Relaxed surfaces of LaHfN2 (R-3m)

Miller indices refer to the conventional cell with roughly a = 3.4 Å, c = 17.7 Å. A slab's termination, or an adsorbate's site, needn't be the most stable one. Unless it was free, the lattice is the bulk crystal's, which may come from another functional.

A (10-11) slab (10 Hf, 10 La and 20 N atoms), relaxed in r2SCAN:
40
Lattice="6.2234 0 0 1.7954 6.4397 0 0 0 29.9254" pbc="T T F"
La 3.007 6.076 7.134
N 2.352 0.918 8.562
N 3.348 4.414 8.562
Hf 3.917 2.375 9.401
Hf 4.95 5.565 9.536
N 4.819 0.438 10.046
N 5.691 3.575 10.068
La 0.79 1.521 10.481
La 1.743 4.719 10.526
N 3.14 2.594 11.291
N 4.062 5.807 11.369
Hf 4.029 0.621 12.18
Hf 4.919 3.825 12.179
N 5.723 1.873 12.849
N 6.624 5.096 12.853
La 1.784 2.973 13.518
La 2.684 6.193 13.526
N 3.185 0.849 14.202
N 4.082 4.065 14.205
Hf 4.907 2.102 14.963
Hf 5.805 5.322 14.963
N 5.732 0.139 15.721
N 6.629 3.355 15.724
La 1.807 1.232 16.407
La 2.702 4.451 16.4
N 4.091 2.331 17.076
N 4.986 5.548 17.072
Hf 4.896 0.379 17.746
Hf 5.785 3.583 17.745
N 0.451 1.61 18.634
N 7.548 4.837 18.557
La 2.8 2.683 19.444
La 3.643 5.925 19.399
N 4.123 0.629 19.858
N 4.995 3.766 19.879
Hf 6.659 5.079 20.39
Hf 5.897 1.829 20.525
N 1.238 3.286 21.363
N 2.038 6.23 21.364
La 2.379 4.567 22.792

A (0001) slab (6 Hf, 6 La and 12 N atoms), relaxed in r2SCAN:
24
Lattice="3.3427 0 0 0 5.7897 0 0 0 33.3898" pbc="T T F"
La 0 0.226 8.11
N 1.671 4.942 9.507
N 0 1.831 9.67
Hf 0 3.822 10.688
Hf 1.671 0.992 10.882
N 1.671 2.928 11.889
N 0 5.733 11.96
La 1.671 4.815 13.715
La 0 1.932 13.757
N 1.671 0.968 15.516
N 0 3.86 15.516
Hf 0 0 16.695
Hf 1.671 2.895 16.695
N 0 1.93 17.874
N 1.671 4.822 17.874
La 0 3.858 19.633
La 1.671 0.975 19.675
N 0 0.057 21.43
N 1.671 2.862 21.501
Hf 1.671 4.798 22.507
Hf 0 1.967 22.702
N 0 3.959 23.719
N 1.671 0.847 23.883
La 0 5.563 25.28
